Relaxed surfaces of Cs2MgBeAs2 (Ibam)

Miller indices refer to the conventional cell with roughly a = 6.2 Å, b = 16.8 Å, c = 6.2 Å. A slab's termination, or an adsorbate's site, needn't be the most stable one. Unless it was free, the lattice is the bulk crystal's, which may come from another functional.

A (010) slab (8 As, 4 Be, 8 Cs and 4 Mg atoms), relaxed in r2SCAN+rVV10:
24
Lattice="6.1882 0 0 0 6.1808 0 0 0 30.9992" pbc="T T F"
Cs 0 1.52 8.118
Cs 3.094 4.661 8.118
As 3.094 1.74 9.891
As 0 4.44 9.891
Mg 1.547 0 11.185
Mg 4.641 0 11.185
Be 1.547 3.09 11.192
Be 4.641 3.09 11.192
As 0 1.737 12.499
As 3.094 4.443 12.499
Cs 3.094 1.504 14.219
Cs 0 4.677 14.219
Cs 0 1.586 16.78
Cs 3.094 4.595 16.78
As 3.094 1.353 18.5
As 0 4.828 18.5
Be 1.547 0 19.807
Be 4.641 0 19.807
Mg 1.547 3.09 19.814
Mg 4.641 3.09 19.814
As 0 1.35 21.109
As 3.094 4.831 21.109
Cs 3.094 1.571 22.881
Cs 0 4.61 22.881

A (010) slab (12 As, 6 Be, 12 Cs and 6 Mg atoms), relaxed in r2SCAN+rVV10 with the first 12 atoms held:
36
Lattice="6.1882 0 0 0 6.1808 0 0 0 39.6" pbc="T T F"
Cs 0 1.599 16.791
Cs 3.094 4.582 16.791
As 3.094 1.343 18.478
As 0 4.838 18.478
Be 1.547 0 19.8
Be 4.641 0 19.8
Mg 1.547 3.09 19.8
Mg 4.641 3.09 19.8
As 0 1.343 21.122
As 3.094 4.838 21.122
Cs 3.094 1.599 22.809
Cs 0 4.582 22.809
Cs 0 1.52 8.118
Cs 3.094 4.661 8.118
As 3.094 1.74 9.891
As 0 4.44 9.891
Mg 1.547 0 11.185
Mg 4.641 0 11.185
Be 1.547 3.09 11.192
Be 4.641 3.09 11.192
As 0 1.737 12.499
As 3.094 4.443 12.499
Cs 3.094 1.504 14.219
Cs 0 4.677 14.219
Cs 0 1.504 25.381
Cs 3.094 4.677 25.381
As 3.094 1.737 27.101
As 0 4.443 27.101
Mg 1.547 0 28.415
Mg 4.641 0 28.415
Be 1.547 3.09 28.408
Be 4.641 3.09 28.408
As 0 1.74 29.709
As 3.094 4.44 29.709
Cs 3.094 1.52 31.482
Cs 0 4.661 31.482
